Relaxed structures from a DFT study of the reaction SiH2Cl2(g) → SiH2Cl* + Cl* (dissociative adsorption; the two halves go to facing atoms of two dimer rows) at whichever two nearby dimer atoms give the lowest path (bare Ge and bare Ge) on clean Ge(001)-2×1, strained by −1.5% in its plane

They can include metastable forms and reference structures, such as a clean host or a free molecule. Learned potentials proposed many of the starting structures, and made any amorphous part.

A slab (Cl2Ge112H34Si), relaxed in r2SCAN+rVV10 with the first 64 atoms held:
149
Lattice="15.761 0 0 0 15.761 0 0 0 27.5" pbc="T T F"
H 1.97 0.81 6
H 5.91 0.81 6
H 9.851 0.81 6
H 13.791 0.81 6
H 1.97 3.13 6
H 5.91 3.13 6
H 9.851 3.13 6
H 13.791 3.13 6
H 1.97 4.751 6
H 5.91 4.751 6
H 9.851 4.751 6
H 13.791 4.751 6
H 1.97 7.07 6
H 5.91 7.07 6
H 9.851 7.07 6
H 13.791 7.07 6
H 1.97 8.691 6
H 5.91 8.691 6
H 9.851 8.691 6
H 13.791 8.691 6
H 1.97 11.01 6
H 5.91 11.01 6
H 9.851 11.01 6
H 13.791 11.01 6
H 1.97 12.631 6
H 5.91 12.631 6
H 9.851 12.631 6
H 13.791 12.631 6
H 1.97 14.951 6
H 5.91 14.951 6
H 9.851 14.951 6
H 13.791 14.951 6
Ge 1.97 1.97 7.013
Ge 5.91 1.97 7.013
Ge 9.851 1.97 7.013
Ge 13.791 1.97 7.013
Ge 1.97 5.91 7.013
Ge 5.91 5.91 7.013
Ge 9.851 5.91 7.013
Ge 13.791 5.91 7.013
Ge 1.97 9.851 7.013
Ge 5.91 9.851 7.013
Ge 9.851 9.851 7.013
Ge 13.791 9.851 7.013
Ge 1.97 13.791 7.013
Ge 5.91 13.791 7.013
Ge 9.851 13.791 7.013
Ge 13.791 13.791 7.013
Ge 0 1.97 8.442
Ge 3.94 1.97 8.442
Ge 7.88 1.97 8.442
Ge 11.821 1.97 8.442
Ge 0 5.91 8.442
Ge 3.94 5.91 8.442
Ge 7.88 5.91 8.442
Ge 11.821 5.91 8.442
Ge 0 9.851 8.442
Ge 3.94 9.851 8.442
Ge 7.88 9.851 8.442
Ge 11.821 9.851 8.442
Ge 0 13.791 8.442
Ge 3.94 13.791 8.442
Ge 7.88 13.791 8.442
Ge 11.821 13.791 8.442
Ge 4.006 0 9.874
Ge 7.872 0 9.865
Ge 11.88 0 9.868
Ge 15.749 0.003 9.875
Ge 3.962 3.941 9.868
Ge 7.837 3.937 9.866
Ge 11.823 3.935 9.859
Ge 15.687 3.938 9.866
Ge 4.007 7.881 9.868
Ge 7.877 7.882 9.864
Ge 11.866 7.88 9.868
Ge 15.724 7.885 9.86
Ge 3.966 11.817 9.872
Ge 7.836 11.821 9.871
Ge 11.825 11.825 9.858
Ge 15.695 11.819 9.872
Ge 2.006 0.012 11.223
Ge 1.934 3.928 11.193
Ge 9.832 3.948 11.222
Ge 1.983 7.893 11.179
Ge 9.875 7.88 11.224
Ge 1.945 11.827 11.209
Ge 9.836 11.809 11.224
Ge 9.878 15.759 11.212
Ge 13.818 0.004 11.387
Ge 5.898 3.933 11.373
Ge 13.743 3.933 11.373
Ge 5.948 7.882 11.377
Ge 13.804 7.878 11.381
Ge 5.895 11.821 11.385
Ge 13.746 11.827 11.373
Ge 5.948 15.759 11.386
Ge 1.976 1.988 12.644
Ge 9.854 1.967 12.616
Ge 1.94 5.923 12.562
Ge 9.823 5.908 12.623
Ge 1.979 9.841 12.614
Ge 9.833 9.85 12.627
Ge 1.965 13.791 12.626
Ge 9.853 13.79 12.614
Ge 5.992 5.904 12.833
Ge 13.723 5.899 12.843
Ge 13.728 9.858 12.84
Ge 5.935 1.97 12.859
Ge 13.77 1.974 12.861
Ge 5.992 9.851 12.857
Ge 5.936 13.788 12.863
Ge 13.766 13.793 12.854
Ge 3.88 5.915 14.062
Ge 3.891 1.831 14.231
Ge 11.728 1.846 14.234
Ge 0.063 2.106 14.222
Ge 7.973 2.115 14.229
Ge 0.033 5.718 14.159
Ge 8.003 5.825 14.237
Ge 11.7 6.071 14.236
Ge 11.711 9.68 14.24
Ge 3.914 9.844 14.176
Ge 8.015 9.932 14.242
Ge 0.035 10.031 14.166
Ge 7.976 13.642 14.232
Ge 0.058 13.675 14.209
Ge 3.877 13.941 14.212
Ge 11.729 13.919 14.228
Ge 0.979 0.008 15.021
Ge 8.863 0 15.02
Ge 10.807 3.954 15.016
Ge 0.745 7.873 14.969
Ge 10.826 11.804 15.011
Ge 2.966 3.914 15.077
Ge 2.926 11.88 15.056
Ge 3.204 7.845 15.39
Ge 8.697 7.875 15.39
Ge 3.359 0.001 15.86
Ge 11.24 -0.001 15.867
Ge 0.555 3.948 15.871
Ge 8.436 3.96 15.864
Ge 11.23 7.875 15.93
Ge 0.532 11.828 15.854
Ge 8.46 11.797 15.865
Cl 7.607 7.866 17.327
Si 3.685 7.379 17.678
Cl 4.309 5.403 17.773
H 4.744 8.228 18.258
H 2.441 7.465 18.48

A slab (Cl2Ge112H34Si), relaxed in r2SCAN+rVV10 with the first 64 atoms held:
149
Lattice="15.761 0 0 0 15.761 0 0 0 27.5" pbc="T T F"
H 1.97 0.81 6
H 5.91 0.81 6
H 9.851 0.81 6
H 13.791 0.81 6
H 1.97 3.13 6
H 5.91 3.13 6
H 9.851 3.13 6
H 13.791 3.13 6
H 1.97 4.751 6
H 5.91 4.751 6
H 9.851 4.751 6
H 13.791 4.751 6
H 1.97 7.07 6
H 5.91 7.07 6
H 9.851 7.07 6
H 13.791 7.07 6
H 1.97 8.691 6
H 5.91 8.691 6
H 9.851 8.691 6
H 13.791 8.691 6
H 1.97 11.01 6
H 5.91 11.01 6
H 9.851 11.01 6
H 13.791 11.01 6
H 1.97 12.631 6
H 5.91 12.631 6
H 9.851 12.631 6
H 13.791 12.631 6
H 1.97 14.951 6
H 5.91 14.951 6
H 9.851 14.951 6
H 13.791 14.951 6
Ge 1.97 1.97 7.013
Ge 5.91 1.97 7.013
Ge 9.851 1.97 7.013
Ge 13.791 1.97 7.013
Ge 1.97 5.91 7.013
Ge 5.91 5.91 7.013
Ge 9.851 5.91 7.013
Ge 13.791 5.91 7.013
Ge 1.97 9.851 7.013
Ge 5.91 9.851 7.013
Ge 9.851 9.851 7.013
Ge 13.791 9.851 7.013
Ge 1.97 13.791 7.013
Ge 5.91 13.791 7.013
Ge 9.851 13.791 7.013
Ge 13.791 13.791 7.013
Ge 0 1.97 8.442
Ge 3.94 1.97 8.442
Ge 7.88 1.97 8.442
Ge 11.821 1.97 8.442
Ge 0 5.91 8.442
Ge 3.94 5.91 8.442
Ge 7.88 5.91 8.442
Ge 11.821 5.91 8.442
Ge 0 9.851 8.442
Ge 3.94 9.851 8.442
Ge 7.88 9.851 8.442
Ge 11.821 9.851 8.442
Ge 0 13.791 8.442
Ge 3.94 13.791 8.442
Ge 7.88 13.791 8.442
Ge 11.821 13.791 8.442
Ge 4 0 9.869
Ge 7.869 0.001 9.864
Ge 11.883 -0.001 9.87
Ge 15.746 0.002 9.863
Ge 3.953 3.94 9.865
Ge 7.819 3.94 9.869
Ge 11.832 3.94 9.866
Ge 15.698 3.94 9.869
Ge 4 7.881 9.871
Ge 7.868 7.881 9.866
Ge 11.883 7.881 9.87
Ge 15.749 7.881 9.865
Ge 3.954 11.82 9.865
Ge 7.82 11.82 9.869
Ge 11.835 11.821 9.865
Ge 15.701 11.82 9.868
Ge 1.992 0.004 11.205
Ge 9.878 0.001 11.209
Ge 1.942 3.939 11.208
Ge 9.822 3.941 11.211
Ge 1.996 7.884 11.212
Ge 9.878 7.884 11.21
Ge 1.943 11.818 11.207
Ge 9.825 11.822 11.208
Ge 5.944 -0.002 11.38
Ge 13.825 -0.001 11.384
Ge 5.878 3.94 11.382
Ge 13.758 3.938 11.382
Ge 5.943 7.881 11.383
Ge 13.825 7.882 11.383
Ge 5.88 11.817 11.382
Ge 13.761 11.822 11.381
Ge 1.971 1.971 12.618
Ge 9.851 1.971 12.618
Ge 1.964 5.909 12.612
Ge 9.849 5.913 12.616
Ge 1.977 9.852 12.621
Ge 9.853 9.854 12.617
Ge 1.97 13.795 12.602
Ge 9.853 13.792 12.614
Ge 5.911 1.968 12.853
Ge 13.794 1.969 12.857
Ge 5.911 5.91 12.855
Ge 13.788 5.908 12.853
Ge 5.915 9.848 12.858
Ge 13.798 9.854 12.854
Ge 5.915 13.789 12.85
Ge 13.801 13.79 12.858
Ge 3.867 1.826 14.217
Ge 11.744 1.839 14.217
Ge 0.081 2.096 14.22
Ge 7.956 2.105 14.216
Ge 0.072 5.767 14.213
Ge 7.957 5.78 14.219
Ge 3.858 6.032 14.207
Ge 11.742 6.047 14.215
Ge 3.865 9.705 14.212
Ge 11.75 9.722 14.213
Ge 0.083 9.992 14.219
Ge 7.962 9.99 14.217
Ge 0.091 13.646 14.219
Ge 7.961 13.657 14.215
Ge 3.854 13.918 14.182
Ge 11.749 13.93 14.211
Ge 8.86 0.002 15.015
Ge 2.96 3.929 15.018
Ge 10.839 3.944 15.016
Ge 0.97 7.875 14.996
Ge 8.86 7.885 15.021
Ge 2.991 11.815 15.047
Ge 10.849 11.826 15.01
Ge 0.993 15.753 15.016
Ge 3.338 7.863 15.839
Ge 3.374 15.738 15.848
Ge 11.238 0.002 15.855
Ge 0.582 3.936 15.858
Ge 8.462 3.941 15.857
Ge 11.243 7.886 15.855
Ge 0.591 11.817 15.879
Ge 8.473 11.825 15.857
Cl 4.714 12.161 17.536
Cl 6.315 9.21 17.722
H 3.587 9.71 18.518
Si 4.891 10.39 18.578
H 5.325 10.736 19.941

A slab (Cl2Ge112H34Si), relaxed in r2SCAN+rVV10 with the first 64 atoms held:
149
Lattice="15.761 0 0 0 15.761 0 0 0 27.5" pbc="T T F"
H 1.97 0.81 6
H 5.91 0.81 6
H 9.851 0.81 6
H 13.791 0.81 6
H 1.97 3.13 6
H 5.91 3.13 6
H 9.851 3.13 6
H 13.791 3.13 6
H 1.97 4.751 6
H 5.91 4.751 6
H 9.851 4.751 6
H 13.791 4.751 6
H 1.97 7.07 6
H 5.91 7.07 6
H 9.851 7.07 6
H 13.791 7.07 6
H 1.97 8.691 6
H 5.91 8.691 6
H 9.851 8.691 6
H 13.791 8.691 6
H 1.97 11.01 6
H 5.91 11.01 6
H 9.851 11.01 6
H 13.791 11.01 6
H 1.97 12.631 6
H 5.91 12.631 6
H 9.851 12.631 6
H 13.791 12.631 6
H 1.97 14.951 6
H 5.91 14.951 6
H 9.851 14.951 6
H 13.791 14.951 6
Ge 1.97 1.97 7.013
Ge 5.91 1.97 7.013
Ge 9.851 1.97 7.013
Ge 13.791 1.97 7.013
Ge 1.97 5.91 7.013
Ge 5.91 5.91 7.013
Ge 9.851 5.91 7.013
Ge 13.791 5.91 7.013
Ge 1.97 9.851 7.013
Ge 5.91 9.851 7.013
Ge 9.851 9.851 7.013
Ge 13.791 9.851 7.013
Ge 1.97 13.791 7.013
Ge 5.91 13.791 7.013
Ge 9.851 13.791 7.013
Ge 13.791 13.791 7.013
Ge 0 1.97 8.442
Ge 3.94 1.97 8.442
Ge 7.88 1.97 8.442
Ge 11.821 1.97 8.442
Ge 0 5.91 8.442
Ge 3.94 5.91 8.442
Ge 7.88 5.91 8.442
Ge 11.821 5.91 8.442
Ge 0 9.851 8.442
Ge 3.94 9.851 8.442
Ge 7.88 9.851 8.442
Ge 11.821 9.851 8.442
Ge 0 13.791 8.442
Ge 3.94 13.791 8.442
Ge 7.88 13.791 8.442
Ge 11.821 13.791 8.442
Ge 4.001 0 9.869
Ge 7.867 0.001 9.866
Ge 11.881 0 9.869
Ge 15.746 0 9.866
Ge 3.954 3.94 9.865
Ge 7.82 3.94 9.869
Ge 11.835 3.938 9.863
Ge 15.699 3.94 9.868
Ge 4.002 7.88 9.869
Ge 7.868 7.882 9.865
Ge 11.881 7.881 9.868
Ge 15.748 7.881 9.866
Ge 3.953 11.82 9.865
Ge 7.821 11.82 9.87
Ge 11.837 11.822 9.863
Ge 15.699 11.82 9.87
Ge 1.996 -0.001 11.208
Ge 9.877 0.004 11.211
Ge 1.943 3.94 11.208
Ge 9.827 3.94 11.207
Ge 1.998 7.881 11.208
Ge 9.878 7.885 11.208
Ge 1.943 11.82 11.209
Ge 9.83 11.822 11.205
Ge 5.941 0.002 11.381
Ge 5.878 3.941 11.382
Ge 13.758 3.938 11.38
Ge 5.942 7.881 11.381
Ge 13.821 7.88 11.381
Ge 5.878 11.821 11.381
Ge 13.758 11.818 11.383
Ge 13.82 15.759 11.383
Ge 1.968 1.969 12.614
Ge 9.848 1.973 12.621
Ge 1.968 5.91 12.614
Ge 9.843 5.911 12.605
Ge 1.97 9.85 12.617
Ge 9.848 9.859 12.613
Ge 1.967 13.79 12.614
Ge 9.848 13.79 12.611
Ge 5.909 1.972 12.855
Ge 13.788 1.968 12.854
Ge 5.908 5.911 12.854
Ge 13.787 5.908 12.851
Ge 13.783 9.848 12.856
Ge 5.909 9.851 12.853
Ge 5.906 13.792 12.852
Ge 13.787 13.788 12.856
Ge 3.861 1.836 14.213
Ge 11.743 1.829 14.221
Ge 0.075 2.101 14.213
Ge 7.953 2.11 14.221
Ge 0.074 5.774 14.212
Ge 7.965 5.773 14.194
Ge 3.861 6.046 14.215
Ge 11.733 6.034 14.201
Ge 3.864 9.716 14.217
Ge 11.737 9.705 14.222
Ge 0.073 9.981 14.214
Ge 7.966 9.991 14.195
Ge 0.074 13.653 14.215
Ge 7.953 13.66 14.207
Ge 3.859 13.926 14.213
Ge 11.735 13.914 14.214
Ge 8.857 0.002 15.016
Ge 2.957 3.941 15.015
Ge 10.834 3.932 15.014
Ge 0.977 7.877 15.017
Ge 2.959 11.82 15.017
Ge 10.831 11.811 15.021
Ge 0.978 15.758 15.017
Ge 8.818 7.881 15.066
Ge 8.443 11.824 15.847
Ge 3.358 0.001 15.855
Ge 0.577 3.938 15.853
Ge 8.456 3.953 15.855
Ge 3.358 7.88 15.857
Ge 11.242 7.857 15.853
Ge 0.578 11.817 15.856
Ge 11.235 15.751 15.855
Cl 7.548 7.915 17.605
H 9.72 9.799 17.858
Si 9.024 8.847 18.736
H 9.878 7.79 19.297
Cl 8.096 9.852 20.241

A slab (Cl2Ge112H36Si), relaxed in r2SCAN+rVV10 with the first 64 atoms held:
151
Lattice="15.761 0 0 0 15.761 0 0 0 27.5" pbc="T T F"
H 1.97 0.81 6
H 5.91 0.81 6
H 9.851 0.81 6
H 13.791 0.81 6
H 1.97 3.13 6
H 5.91 3.13 6
H 9.851 3.13 6
H 13.791 3.13 6
H 1.97 4.751 6
H 5.91 4.751 6
H 9.851 4.751 6
H 13.791 4.751 6
H 1.97 7.07 6
H 5.91 7.07 6
H 9.851 7.07 6
H 13.791 7.07 6
H 1.97 8.691 6
H 5.91 8.691 6
H 9.851 8.691 6
H 13.791 8.691 6
H 1.97 11.01 6
H 5.91 11.01 6
H 9.851 11.01 6
H 13.791 11.01 6
H 1.97 12.631 6
H 5.91 12.631 6
H 9.851 12.631 6
H 13.791 12.631 6
H 1.97 14.951 6
H 5.91 14.951 6
H 9.851 14.951 6
H 13.791 14.951 6
Ge 1.97 1.97 7.013
Ge 5.91 1.97 7.013
Ge 9.851 1.97 7.013
Ge 13.791 1.97 7.013
Ge 1.97 5.91 7.013
Ge 5.91 5.91 7.013
Ge 9.851 5.91 7.013
Ge 13.791 5.91 7.013
Ge 1.97 9.851 7.013
Ge 5.91 9.851 7.013
Ge 9.851 9.851 7.013
Ge 13.791 9.851 7.013
Ge 1.97 13.791 7.013
Ge 5.91 13.791 7.013
Ge 9.851 13.791 7.013
Ge 13.791 13.791 7.013
Ge 0 1.97 8.442
Ge 3.94 1.97 8.442
Ge 7.88 1.97 8.442
Ge 11.821 1.97 8.442
Ge 0 5.91 8.442
Ge 3.94 5.91 8.442
Ge 7.88 5.91 8.442
Ge 11.821 5.91 8.442
Ge 0 9.851 8.442
Ge 3.94 9.851 8.442
Ge 7.88 9.851 8.442
Ge 11.821 9.851 8.442
Ge 0 13.791 8.442
Ge 3.94 13.791 8.442
Ge 7.88 13.791 8.442
Ge 11.821 13.791 8.442
Ge 4 0.001 9.874
Ge 7.869 0.001 9.872
Ge 11.882 0.001 9.873
Ge 15.753 0.002 9.875
Ge 3.957 3.936 9.859
Ge 7.828 3.937 9.866
Ge 11.836 3.937 9.862
Ge 15.704 3.934 9.861
Ge 3.987 7.881 9.868
Ge 7.861 7.882 9.864
Ge 11.866 7.88 9.87
Ge 15.734 7.885 9.86
Ge 3.961 11.823 9.862
Ge 7.827 11.822 9.871
Ge 11.84 11.823 9.862
Ge 15.713 11.823 9.868
Ge 2.004 0.012 11.231
Ge 9.88 -0.001 11.222
Ge 1.947 3.936 11.194
Ge 9.831 3.94 11.208
Ge 1.978 7.894 11.2
Ge 9.864 7.878 11.215
Ge 1.959 11.82 11.211
Ge 9.835 11.815 11.208
Ge 5.939 -0.001 11.391
Ge 13.821 0.003 11.39
Ge 5.884 3.932 11.371
Ge 13.764 3.935 11.372
Ge 5.93 7.882 11.375
Ge 13.805 7.881 11.38
Ge 5.882 11.822 11.381
Ge 13.768 11.825 11.374
Ge 1.972 1.991 12.639
Ge 9.846 1.975 12.627
Ge 1.901 5.908 12.558
Ge 9.807 5.901 12.605
Ge 1.94 9.858 12.609
Ge 9.815 9.855 12.606
Ge 1.964 13.789 12.62
Ge 9.846 13.781 12.622
Ge 5.932 5.902 12.832
Ge 13.815 5.898 12.841
Ge 13.821 9.861 12.844
Ge 5.906 1.973 12.863
Ge 13.794 1.977 12.862
Ge 5.93 9.852 12.854
Ge 5.908 13.786 12.864
Ge 13.789 13.788 12.858
Ge 3.822 5.936 14.07
Ge 3.868 1.837 14.246
Ge 11.744 1.83 14.228
Ge 0.074 2.12 14.236
Ge 7.95 2.109 14.229
Ge 0.099 5.799 14.197
Ge 7.965 5.777 14.213
Ge 11.739 5.924 14.152
Ge 3.857 9.814 14.185
Ge 11.745 9.833 14.155
Ge 0.105 9.951 14.209
Ge 7.976 9.982 14.215
Ge 0.073 13.659 14.223
Ge 7.955 13.653 14.228
Ge 3.856 13.929 14.224
Ge 11.741 13.933 14.223
Ge 0.977 0.008 15.017
Ge 8.86 0.003 15.021
Ge 2.928 3.922 15.075
Ge 10.772 3.892 15.056
Ge 2.897 11.864 15.062
Ge 10.781 11.867 15.056
Ge 8.542 7.877 15.331
Ge 3.127 7.837 15.432
Ge 0.635 7.87 15.367
Ge 11.036 7.879 15.435
Ge 11.239 0.001 15.864
Ge 0.528 3.975 15.876
Ge 8.395 3.95 15.887
Ge 0.515 11.804 15.858
Ge 8.406 11.813 15.884
Ge 3.353 15.758 15.865
H 0.168 7.864 16.835
H 11.581 7.878 16.869
Cl 7.853 7.86 17.418
Cl 4.502 5.419 17.722
Si 3.881 7.405 17.652
H 5.01 8.241 18.108
H 2.744 7.511 18.596

A slab (Cl2Ge112H34Si), relaxed in r2SCAN+rVV10 with the first 64 atoms held:
149
Lattice="15.761 0 0 0 15.761 0 0 0 27.5" pbc="T T F"
H 1.97 0.81 6
H 5.91 0.81 6
H 9.851 0.81 6
H 13.791 0.81 6
H 1.97 3.13 6
H 5.91 3.13 6
H 9.851 3.13 6
H 13.791 3.13 6
H 1.97 4.751 6
H 5.91 4.751 6
H 9.851 4.751 6
H 13.791 4.751 6
H 1.97 7.07 6
H 5.91 7.07 6
H 9.851 7.07 6
H 13.791 7.07 6
H 1.97 8.691 6
H 5.91 8.691 6
H 9.851 8.691 6
H 13.791 8.691 6
H 1.97 11.01 6
H 5.91 11.01 6
H 9.851 11.01 6
H 13.791 11.01 6
H 1.97 12.631 6
H 5.91 12.631 6
H 9.851 12.631 6
H 13.791 12.631 6
H 1.97 14.951 6
H 5.91 14.951 6
H 9.851 14.951 6
H 13.791 14.951 6
Ge 1.97 1.97 7.013
Ge 5.91 1.97 7.013
Ge 9.851 1.97 7.013
Ge 13.791 1.97 7.013
Ge 1.97 5.91 7.013
Ge 5.91 5.91 7.013
Ge 9.851 5.91 7.013
Ge 13.791 5.91 7.013
Ge 1.97 9.851 7.013
Ge 5.91 9.851 7.013
Ge 9.851 9.851 7.013
Ge 13.791 9.851 7.013
Ge 1.97 13.791 7.013
Ge 5.91 13.791 7.013
Ge 9.851 13.791 7.013
Ge 13.791 13.791 7.013
Ge 0 1.97 8.442
Ge 3.94 1.97 8.442
Ge 7.88 1.97 8.442
Ge 11.821 1.97 8.442
Ge 0 5.91 8.442
Ge 3.94 5.91 8.442
Ge 7.88 5.91 8.442
Ge 11.821 5.91 8.442
Ge 0 9.851 8.442
Ge 3.94 9.851 8.442
Ge 7.88 9.851 8.442
Ge 11.821 9.851 8.442
Ge 0 13.791 8.442
Ge 3.94 13.791 8.442
Ge 7.88 13.791 8.442
Ge 11.821 13.791 8.442
Ge 4 0.001 9.872
Ge 7.867 0 9.872
Ge 11.882 0 9.871
Ge 15.753 0.003 9.872
Ge 3.955 3.936 9.859
Ge 7.827 3.938 9.867
Ge 11.835 3.937 9.862
Ge 15.706 3.935 9.863
Ge 3.986 7.881 9.87
Ge 7.859 7.882 9.865
Ge 11.869 7.88 9.871
Ge 15.735 7.885 9.861
Ge 3.957 11.823 9.862
Ge 7.827 11.82 9.87
Ge 11.838 11.822 9.862
Ge 15.715 11.822 9.87
Ge 2.002 0.013 11.225
Ge 9.88 -0.001 11.217
Ge 1.946 3.938 11.202
Ge 9.833 3.94 11.212
Ge 1.978 7.895 11.207
Ge 9.865 7.877 11.215
Ge 1.957 11.819 11.218
Ge 9.835 11.814 11.21
Ge 5.937 -0.001 11.39
Ge 13.822 0.003 11.386
Ge 5.882 3.929 11.369
Ge 13.764 3.931 11.368
Ge 5.928 7.881 11.38
Ge 13.808 7.881 11.38
Ge 5.879 11.824 11.378
Ge 13.768 11.83 11.37
Ge 1.974 1.988 12.637
Ge 9.847 1.971 12.624
Ge 1.91 5.915 12.573
Ge 9.795 5.908 12.613
Ge 9.803 9.847 12.612
Ge 1.95 9.852 12.625
Ge 1.965 13.793 12.618
Ge 9.845 13.784 12.619
Ge 5.928 5.896 12.832
Ge 13.816 5.897 12.837
Ge 13.82 9.863 12.839
Ge 5.905 1.972 12.863
Ge 13.793 1.974 12.86
Ge 5.926 9.857 12.852
Ge 5.906 13.787 12.863
Ge 13.788 13.792 12.856
Ge 3.83 5.932 14.089
Ge 3.867 1.833 14.245
Ge 11.744 1.83 14.223
Ge 0.074 2.116 14.23
Ge 7.951 2.109 14.226
Ge 0.089 5.793 14.203
Ge 7.954 5.77 14.218
Ge 11.748 5.937 14.153
Ge 3.868 9.811 14.204
Ge 11.752 9.823 14.156
Ge 0.093 9.959 14.214
Ge 7.964 9.987 14.218
Ge 0.073 13.667 14.218
Ge 7.954 13.653 14.222
Ge 3.854 13.929 14.222
Ge 11.741 13.936 14.22
Ge 0.978 0.009 15.02
Ge 8.858 0.002 15.016
Ge 10.783 3.897 15.044
Ge 10.788 11.866 15.041
Ge 2.925 3.915 15.075
Ge 2.897 11.863 15.057
Ge 8.525 7.876 15.324
Ge 3.114 7.836 15.441
Ge 0.61 7.872 15.388
Ge 11.042 7.878 15.461
Ge 11.237 0.002 15.86
Ge 8.405 3.946 15.886
Ge 0.526 3.964 15.872
Ge 0.517 11.815 15.854
Ge 8.413 11.817 15.881
Ge 3.354 15.755 15.869
Cl 7.813 7.86 17.404
Cl 4.502 5.447 17.747
Si 3.875 7.428 17.665
H 5.001 8.279 18.1
H 2.742 7.546 18.613

A slab (Cl2Ge112H34Si), relaxed in r2SCAN+rVV10 with the first 64 atoms held:
149
Lattice="15.761 0 0 0 15.761 0 0 0 27.5" pbc="T T F"
H 1.97 0.81 6
H 5.91 0.81 6
H 9.851 0.81 6
H 13.791 0.81 6
H 1.97 3.13 6
H 5.91 3.13 6
H 9.851 3.13 6
H 13.791 3.13 6
H 1.97 4.751 6
H 5.91 4.751 6
H 9.851 4.751 6
H 13.791 4.751 6
H 1.97 7.07 6
H 5.91 7.07 6
H 9.851 7.07 6
H 13.791 7.07 6
H 1.97 8.691 6
H 5.91 8.691 6
H 9.851 8.691 6
H 13.791 8.691 6
H 1.97 11.01 6
H 5.91 11.01 6
H 9.851 11.01 6
H 13.791 11.01 6
H 1.97 12.631 6
H 5.91 12.631 6
H 9.851 12.631 6
H 13.791 12.631 6
H 1.97 14.951 6
H 5.91 14.951 6
H 9.851 14.951 6
H 13.791 14.951 6
Ge 1.97 1.97 7.013
Ge 5.91 1.97 7.013
Ge 9.851 1.97 7.013
Ge 13.791 1.97 7.013
Ge 1.97 5.91 7.013
Ge 5.91 5.91 7.013
Ge 9.851 5.91 7.013
Ge 13.791 5.91 7.013
Ge 1.97 9.851 7.013
Ge 5.91 9.851 7.013
Ge 9.851 9.851 7.013
Ge 13.791 9.851 7.013
Ge 1.97 13.791 7.013
Ge 5.91 13.791 7.013
Ge 9.851 13.791 7.013
Ge 13.791 13.791 7.013
Ge 0 1.97 8.442
Ge 3.94 1.97 8.442
Ge 7.88 1.97 8.442
Ge 11.821 1.97 8.442
Ge 0 5.91 8.442
Ge 3.94 5.91 8.442
Ge 7.88 5.91 8.442
Ge 11.821 5.91 8.442
Ge 0 9.851 8.442
Ge 3.94 9.851 8.442
Ge 7.88 9.851 8.442
Ge 11.821 9.851 8.442
Ge 0 13.791 8.442
Ge 3.94 13.791 8.442
Ge 7.88 13.791 8.442
Ge 11.821 13.791 8.442
Ge 4.001 0 9.874
Ge 7.871 0.002 9.861
Ge 15.746 0 9.87
Ge 3.954 3.941 9.868
Ge 7.827 3.944 9.871
Ge 11.838 3.938 9.857
Ge 15.704 3.94 9.872
Ge 3.997 7.882 9.874
Ge 7.858 7.879 9.856
Ge 11.87 7.878 9.869
Ge 15.74 7.882 9.872
Ge 3.956 11.819 9.873
Ge 7.831 11.824 9.871
Ge 11.838 11.82 9.863
Ge 15.698 11.819 9.876
Ge 11.879 15.758 9.873
Ge 1.997 -0.001 11.213
Ge 1.945 3.941 11.214
Ge 9.84 3.956 11.202
Ge 1.993 7.884 11.213
Ge 9.856 7.891 11.199
Ge 1.942 11.817 11.215
Ge 9.838 11.816 11.211
Ge 9.87 15.746 11.211
Ge 5.884 3.946 11.382
Ge 13.758 3.945 11.376
Ge 5.943 7.875 11.383
Ge 13.808 7.887 11.385
Ge 5.891 11.815 11.382
Ge 13.755 11.822 11.391
Ge 5.95 15.755 11.378
Ge 13.819 15.752 11.391
Ge 1.972 1.97 12.622
Ge 9.855 1.975 12.583
Ge 1.966 5.912 12.618
Ge 9.825 5.921 12.593
Ge 1.963 9.85 12.634
Ge 9.83 9.849 12.589
Ge 1.976 13.79 12.621
Ge 9.901 13.786 12.612
Ge 5.912 1.972 12.863
Ge 13.793 1.971 12.863
Ge 5.921 5.915 12.887
Ge 13.77 5.909 12.869
Ge 13.743 9.847 12.891
Ge 5.935 9.852 12.884
Ge 5.942 13.789 12.872
Ge 13.779 13.785 12.895
Ge 3.866 1.83 14.223
Ge 11.729 1.856 14.197
Ge 0.08 2.105 14.224
Ge 7.978 2.106 14.191
Ge 0.071 5.784 14.213
Ge 7.996 5.808 14.195
Ge 3.856 6.044 14.222
Ge 11.71 6.101 14.199
Ge 3.874 9.699 14.221
Ge 11.657 9.778 14.184
Ge 8.003 9.897 14.198
Ge 0.055 9.992 14.224
Ge 8.006 13.595 14.2
Ge 0.085 13.653 14.227
Ge 3.877 13.915 14.21
Ge 11.719 13.864 14.232
Ge 2.955 3.938 15.025
Ge 10.761 3.97 15.015
Ge 0.974 7.889 15.021
Ge 2.972 11.809 15.012
Ge 8.946 15.738 14.995
Ge 0.988 15.756 15.029
Ge 8.744 7.867 15.43
Ge 11.042 11.815 15.475
Ge 0.575 3.945 15.864
Ge 8.42 3.958 15.889
Ge 3.355 7.879 15.878
Ge 11.245 7.92 15.901
Ge 0.599 11.816 15.872
Ge 8.532 11.768 15.879
Ge 3.371 15.751 15.865
Ge 11.28 15.756 15.874
H 13.494 10.619 17.152
Cl 7.644 7.851 17.337
Si 12.423 11.617 17.413
Cl 13.385 13.407 17.827
H 11.681 11.224 18.635
